Relaxed crystal structures

PaRuH3 (Cmcm), relaxed in r2SCAN:
{"group": "Cmcm", "cell": {"a": 3.939, "b": 11.295, "c": 4.592}, "sites": [["Pa", "4c", 0, 0.1282, 0.25], ["Ru", "4c", 0, 0.4185, 0.25], ["H", "4c", 0, 0.9179, 0.25], ["H", "8f", 0, 0.3096, 0.5155]]}

HfCoH3 (Cmcm), relaxed in r2SCAN:
{"group": "Cmcm", "cell": {"a": 3.436, "b": 10.414, "c": 4.31}, "sites": [["Hf", "4c", 0, 0.1319, 0.25], ["Co", "4c", 0, 0.4242, 0.25], ["H", "4c", 0, 0.9243, 0.25], ["H", "8f", 0, 0.3088, 0.5027]]}

HfTiH6 (Pmna), relaxed in r2SCAN:
{"group": "Pmna", "cell": {"a": 3.703, "b": 5.186, "c": 5.258}, "sites": [["Hf", "2a", 0, 0, 0], ["Ti", "2c", 0.5, 0.5, 0], ["H", "4h", 0, 0.1299, 0.6262], ["H", "4h", 0, 0.3799, 0.8764], ["H", "4g", 0.25, 0.2578, 0.25]]}

ThCrH8 (Amm2), relaxed in r2SCAN:
{"group": "Amm2", "cell": {"a": 4.405, "b": 4.503, "c": 7.526}, "sites": [["Th", "2a", 0, 0, 0], ["Cr", "2b", 0.5, 0, 0.3541], ["H", "4e", 0.5, 0.3075, 0.4717], ["H", "4c", 0.2143, 0, 0.4997], ["H", "8f", 0.2481, 0.2316, 0.2541]]}

ThMnH8 (Amm2), relaxed in r2SCAN:
{"group": "Amm2", "cell": {"a": 4.3, "b": 4.433, "c": 7.581}, "sites": [["Th", "2a", 0, 0, 0], ["Mn", "2b", 0.5, 0, 0.3544], ["H", "4e", 0.5, 0.2974, 0.4665], ["H", "4c", 0.2258, 0, 0.4967], ["H", "8f", 0.2625, 0.2224, 0.2519]]}

ThFeH8 (Amm2), relaxed in r2SCAN:
{"group": "Amm2", "cell": {"a": 4.283, "b": 4.382, "c": 7.545}, "sites": [["Th", "2a", 0, 0, 0], ["Fe", "2b", 0.5, 0, 0.3528], ["H", "4e", 0.5, 0.3038, 0.4596], ["H", "4c", 0.2331, 0, 0.4976], ["H", "8f", 0.2677, 0.2215, 0.2513]]}

ThCrH8 (Amm2), relaxed in PBE:
{"group": "Amm2", "cell": {"a": 4.338, "b": 4.502, "c": 7.587}, "sites": [["Th", "2a", 0, 0, 0], ["Cr", "2b", 0.5, 0, 0.3523], ["H", "4e", 0.5, 0.2931, 0.4755], ["H", "4c", 0.2126, 0, 0.493], ["H", "8f", 0.2528, 0.2284, 0.2518]]}
